Relaxed surfaces of Ba4SrBi3O12 (Im-3m)

Miller indices refer to the conventional cell with roughly a = 8.9 Å. A slab's termination, or an adsorbate's site, needn't be the most stable one. Unless it was free, the lattice is the bulk crystal's, which may come from another functional.

A (100) slab (12 Ba, 9 Bi, 36 O and 3 Sr atoms), relaxed in r2SCAN with the first 20 atoms held:
60
Lattice="8.7299 0 0 0 8.7299 0 0 0 26.8558" pbc="T T F"
O 4.365 4.365 12.265
O 4.365 0 12.408
Ba 2.182 2.182 12.408
Ba 6.547 2.182 12.408
O 0 4.365 12.408
Ba 2.182 6.547 12.408
Ba 6.547 6.547 12.408
O 0 0 12.552
Bi 0 0 14.591
O 2.182 0 14.591
Bi 4.365 0 14.591
O 6.547 0 14.591
O 4.365 2.039 14.591
O 0 2.182 14.591
Bi 0 4.365 14.591
O 2.039 4.365 14.591
Sr 4.365 4.365 14.591
O 6.691 4.365 14.591
O 0 6.547 14.591
O 4.365 6.691 14.591
O 0 0 7.864
O 4.365 0 8.118
O 0 4.365 8.118
O 4.365 4.365 8.09
Ba 2.084 2.084 8.317
Ba 6.646 2.084 8.317
Ba 2.084 6.646 8.317
Ba 6.646 6.646 8.317
Sr 0 0 10.235
O 2.315 0 10.245
Bi 4.365 0 10.21
O 6.415 0 10.245
O 4.365 2.165 10.219
O 0 2.315 10.245
Bi 0 4.365 10.21
O 2.165 4.365 10.219
Bi 4.365 4.365 10.178
O 6.565 4.365 10.219
O 0 6.415 10.245
O 4.365 6.565 10.219
O 0 0 16.623
O 4.365 0 16.663
O 0 4.365 16.663
Ba 2.188 2.188 16.909
Ba 6.541 2.188 16.909
Ba 2.188 6.541 16.909
Ba 6.541 6.541 16.909
O 4.365 4.365 17.024
O 2.335 0 18.715
O 6.395 0 18.715
O 4.365 2.08 18.697
O 0 2.335 18.715
O 2.08 4.365 18.697
O 6.65 4.365 18.697
O 0 6.395 18.715
O 4.365 6.65 18.697
Bi 4.365 0 18.759
Bi 0 4.365 18.759
Bi 4.365 4.365 19.071
Sr 0 0 19.186

A (100) slab (12 Ba, 9 Bi, 36 O and 3 Sr atoms), relaxed in r2SCAN with the first 28 atoms held:
60
Lattice="8.7299 0 0 0 8.7299 0 0 0 28.8949" pbc="T T F"
O 4.365 4.365 12.122
O 4.365 0 12.265
Ba 2.182 2.182 12.265
Ba 6.547 2.182 12.265
O 0 4.365 12.265
Ba 2.182 6.547 12.265
Ba 6.547 6.547 12.265
O 0 0 12.408
Bi 0 0 14.447
O 2.182 0 14.447
Bi 4.365 0 14.447
O 6.547 0 14.447
O 4.365 2.039 14.447
O 0 2.182 14.447
Bi 0 4.365 14.447
O 2.039 4.365 14.447
Sr 4.365 4.365 14.447
O 6.691 4.365 14.447
O 0 6.547 14.447
O 4.365 6.691 14.447
O 0 0 16.487
O 4.365 0 16.63
Ba 2.182 2.182 16.63
Ba 6.547 2.182 16.63
O 0 4.365 16.63
Ba 2.182 6.547 16.63
Ba 6.547 6.547 16.63
O 4.365 4.365 16.773
O 0 4.038 8.09
O 4.365 4.115 8.088
Ba 2.209 2.655 8.216
Ba 6.521 2.655 8.216
O 2.322 0.358 9.453
O 6.408 0.358 9.453
Sr 0 8.665 9.932
Bi 4.365 0.049 10.058
Bi 0 4.417 10.118
Bi 4.365 4.487 10.104
O 4.365 2.277 10.215
O 0 2.334 10.309
O 2.176 4.292 10.288
O 6.554 4.292 10.288
O 4.365 6.559 10.392
O 0 6.408 10.47
O 0 6.408 18.425
O 4.365 6.559 18.503
O 0 2.334 18.586
O 2.176 4.292 18.607
O 6.554 4.292 18.607
O 4.365 2.277 18.68
Bi 4.365 0.049 18.837
Bi 0 4.417 18.777
Bi 4.365 4.487 18.791
Sr 0 8.665 18.963
O 2.322 0.358 19.442
O 6.408 0.358 19.442
Ba 2.209 2.655 20.679
Ba 6.521 2.655 20.679
O 0 4.038 20.805
O 4.365 4.115 20.807

A (310) slab (16 Ba, 12 Bi, 48 O and 4 Sr atoms), relaxed in r2SCAN with the first 24 atoms held:
80
Lattice="8.7299 0 0 -4.365 13.8033 0 0 0 26.8426" pbc="T T F"
O 4.365 11.778 11.905
O 0 4.831 12.041
O 0 11.733 12.041
O 4.365 4.967 12.086
Ba 2.182 0 12.731
Ba 6.547 0 12.731
O -2.182 6.902 12.731
Bi 0 6.902 12.731
O 2.182 6.902 12.731
Bi 4.365 6.902 12.731
O 0 2.07 13.421
O 4.365 8.836 13.376
O 0 8.972 13.421
O 4.365 2.025 13.557
Ba 2.182 4.141 14.111
Ba 6.547 4.141 14.111
O -2.039 11.043 14.111
Bi 0 11.043 14.111
O 2.039 11.043 14.111
Sr 4.365 11.043 14.111
O 0 6.257 14.666
O 4.365 6.211 14.802
O 0 13.113 14.802
O 4.365 13.249 14.847
O 4.365 6.284 8.175
O 4.365 13.551 8.266
Sr 0 8.369 8.545
O -2.317 8.221 8.819
O 2.317 8.221 8.819
Bi 4.365 8.227 8.75
Ba 2.039 1.329 9.031
Ba 6.691 1.329 9.031
O 4.365 3.602 9.187
O 0 3.255 9.344
O 4.365 10.243 9.522
Ba 2.478 5.382 9.845
Ba 6.252 5.382 9.845
O 0 10.189 9.83
Bi 0 12.317 9.849
Bi 4.365 12.384 9.943
O -2.26 12.57 10.131
O 2.26 12.57 10.131
O 4.365 0.533 10.637
O 4.365 7.53 10.749
O 0 7.423 10.776
O 0 0.719 10.907
Sr 4.365 2.739 11.331
Ba -2.146 9.691 11.286
Ba 2.146 9.691 11.286
Bi 0 2.812 11.379
O 2.027 2.744 11.473
O 6.703 2.744 11.473
Bi 4.365 1.367 15.434
Ba -2.156 8.265 15.447
Ba 2.156 8.265 15.447
Bi 0 1.372 15.517
O 2.192 1.435 15.481
O 6.538 1.435 15.481
O 4.365 3.453 15.958
O 0 10.234 16.006
O 0 3.338 16.23
O 4.365 10.658 16.621
O 2.325 5.357 16.683
O 6.405 5.357 16.683
Ba -2.189 12.412 16.837
Ba 2.189 12.412 16.837
Bi 4.365 5.526 16.873
Sr 0 5.663 16.958
O 4.365 7.688 17.146
O 4.365 0.967 17.436
O 0 0.705 17.481
O 0 7.889 17.504
Ba 2.377 2.794 17.841
Ba 6.353 2.794 17.841
O -2.117 9.847 17.985
Bi 0 9.835 18.048
O 2.117 9.847 17.985
Bi 4.365 9.466 18.292
O 0 11.815 18.42
O 4.365 4.4 18.598

A (210) slab (24 Ba, 18 Bi, 72 O and 6 Sr atoms), relaxed in r2SCAN with the first 48 atoms held:
120
Lattice="8.7299 0 0 0 19.5207 0 0 0 27.5124" pbc="T T F"
O 0 13.536 11.74
O 0 3.904 11.804
Ba 2.182 8.784 11.804
Ba 6.547 8.784 11.804
O 4.365 13.665 11.804
Ba 2.182 18.545 11.804
Ba 6.547 18.545 11.804
O 4.365 4.032 11.868
O 4.365 10.801 12.652
O 0 0.976 12.78
Bi 0 5.856 12.78
O 2.182 5.856 12.78
Bi 4.365 5.856 12.78
O 6.547 5.856 12.78
O 0 10.736 12.78
Sr 0 15.617 12.78
O 2.326 15.617 12.78
Bi 4.365 15.617 12.78
O 6.404 15.617 12.78
O 4.365 0.912 12.908
O 4.365 7.68 13.692
Ba 2.182 2.928 13.756
Ba 6.547 2.928 13.756
O 0 7.808 13.756
Ba 2.182 12.688 13.756
Ba 6.547 12.688 13.756
O 4.365 17.569 13.756
O 0 17.697 13.82
O 0 4.944 14.604
Bi 0 0 14.732
O 2.182 0 14.732
Bi 4.365 0 14.732
O 6.547 0 14.732
O 4.365 4.88 14.732
Bi 0 9.76 14.732
O 2.039 9.76 14.732
Sr 4.365 9.76 14.732
O 6.691 9.76 14.732
O 4.365 14.641 14.732
O 0 14.576 14.86
O 0 1.824 15.644
O 4.365 1.952 15.708
Ba 2.182 6.832 15.708
Ba 6.547 6.832 15.708
O 0 11.712 15.708
Ba 2.182 16.593 15.708
Ba 6.547 16.593 15.708
O 4.365 11.841 15.772
Ba 6.56 1.123 8.206
Ba 2.263 10.909 8.332
O 4.382 15.465 8.408
O 4.002 5.706 8.525
O 2.309 8.273 8.472
O 5.144 2.859 8.718
O 6.455 17.663 8.704
Sr 8.661 7.877 8.828
Bi 0.064 17.655 8.84
Bi 4.266 7.648 9.006
O 6.34 7.596 8.975
O 0.348 12.663 9.001
Bi 4.381 17.366 9.031
O 8.485 2.909 9.053
O 4.139 12.632 9.065
O 2.254 17.293 9.284
Ba 6.332 4.699 9.748
O 4.394 19.285 9.66
O 4.265 9.711 9.925
Ba 2.218 14.538 9.929
Ba 6.489 14.497 9.854
Ba 2.132 4.646 10.01
O 0.127 9.809 10.037
O 8.69 19.329 10.121
O 8.548 16.32 10.356
Sr 4.302 1.878 10.677
Bi 8.697 1.939 10.848
Bi 0.009 11.719 10.807
Bi 4.41 11.669 10.825
O 0.163 6.711 10.861
O 1.987 2.027 11.035
O 4.196 7.086 11.027
O 2.204 11.616 11.003
O 6.561 11.782 10.977
O 4.541 16.761 11.019
O 6.68 1.713 11.071
O 2.315 4.143 16.441
O 6.352 3.829 16.477
O 0.176 8.616 16.493
O 2.196 13.595 16.536
O 6.569 13.761 16.51
O 8.561 18.291 16.486
Bi 4.332 3.918 16.665
Bi 0.046 13.708 16.688
Bi 4.374 13.658 16.705
O 4.528 18.666 16.651
Sr 8.667 3.979 16.836
O 4.183 9.057 17.156
O 4.325 6.048 17.391
Ba 6.497 1.211 17.503
O 4.492 15.568 17.476
Ba 6.583 10.839 17.583
O 8.63 15.666 17.588
Ba 2.124 10.88 17.659
Ba 1.967 1.157 17.764
O 0.029 6.092 17.853
O 6.619 8.084 18.228
O 8.504 12.745 18.447
O 4.12 2.947 18.46
Bi 0.016 8.011 18.481
O 4.713 12.714 18.512
Bi 8.631 17.729 18.507
O 1.975 17.78 18.537
Bi 4.429 7.722 18.673
Sr 4.296 17.5 18.685
O 0.779 2.997 18.795
O 2.09 7.714 18.809
O 8.367 0.15 18.988
O 6.674 17.104 19.041
O 0.017 9.912 19.104
Ba 6.628 14.468 19.18
Ba 2.195 4.734 19.306

A (411) slab (20 Ba, 15 Bi, 60 O and 5 Sr atoms), relaxed in r2SCAN with the first 40 atoms held:
100
Lattice="12.346 0 0 -6.173 13.0949 0 0 0 25.6077" pbc="T T F"
O 6.173 10.96 10.851
Sr 0 4.365 10.987
Bi 6.173 4.365 10.987
Ba -3.087 10.912 10.987
Ba 3.087 10.912 10.987
O 0 10.865 11.122
O 4.63 5.82 11.501
O 7.716 5.82 11.501
O -1.645 5.916 11.535
O 1.645 5.916 11.535
Ba 0 0.727 12.015
O 3.087 0.727 12.015
Ba 6.173 0.727 12.015
O 9.26 0.727 12.015
Bi -3.087 7.275 12.015
Bi 3.087 7.275 12.015
O 4.528 8.634 12.496
O 7.818 8.634 12.496
O -1.543 8.73 12.53
O 1.543 8.73 12.53
O 6.173 3.685 12.909
Ba 3.087 3.637 13.044
Ba 9.26 3.637 13.044
Bi 0 10.185 13.044
Sr 6.173 10.185 13.044
O 0 3.59 13.179
O -1.543 11.64 13.559
O 1.543 11.64 13.559
O -4.528 11.735 13.592
O 4.528 11.735 13.592
Bi 3.087 0 14.073
Bi 9.26 0 14.073
O -3.087 6.547 14.073
Ba 0 6.547 14.073
O 3.087 6.547 14.073
Ba 6.173 6.547 14.073
O 4.528 1.359 14.554
O 7.818 1.359 14.554
O 1.543 1.455 14.587
O 10.803 1.455 14.587
Bi -3.131 8.704 8.02
Bi 3.131 8.704 8.02
O 3.18 2.377 8.118
O 9.166 2.377 8.118
Ba 0 2.321 8.244
Ba 6.173 2.233 8.363
O 0 4.688 8.618
O -4.604 9.834 8.834
O -1.61 9.788 8.76
O 1.61 9.788 8.76
O 4.604 9.834 8.834
Sr 0 11.53 8.838
Bi 6.173 11.578 8.912
O 6.173 4.928 9.01
Ba 2.97 4.803 9.187
Ba 9.376 4.803 9.187
O 1.535 0.022 9.573
O 10.811 0.022 9.573
O 4.701 0.162 9.58
O 7.645 0.162 9.58
O -3.119 7.531 9.749
O 3.119 7.531 9.749
Bi 3.089 1.379 9.927
Bi 9.257 1.379 9.927
Ba 0 8.049 10.192
Ba 6.173 8.018 10.225
O 1.696 2.776 10.56
O 10.65 2.776 10.56
O 4.65 2.916 10.552
O 7.696 2.916 10.552
O 0 9.39 14.88
O 6.173 8.925 14.993
Bi 0 2.916 15.155
Sr 6.173 2.977 15.284
O -1.491 4.465 15.427
O 1.491 4.465 15.427
Ba -2.891 9.645 15.534
Ba 2.891 9.645 15.534
O 4.2 4.194 15.691
O 8.146 4.194 15.691
Bi 3.039 5.859 16.033
Bi 9.307 5.859 16.033
Ba 0 12.433 16.079
O -3.047 12.499 16.05
O 3.047 12.499 16.05
Ba 6.173 12.242 16.18
O -1.625 7.268 16.487
O 1.625 7.268 16.487
O 4.637 7.077 16.57
O 7.709 7.077 16.57
Ba 3.32 1.88 16.913
Ba 9.026 1.88 16.913
O 0 2.017 16.965
Bi 6.173 8.71 17
O 6.173 1.577 17.174
O -4.719 10.145 17.237
O 4.719 10.145 17.237
O -0.709 10.355 17.598
O 0.709 10.355 17.598
Sr 0 8.111 17.883
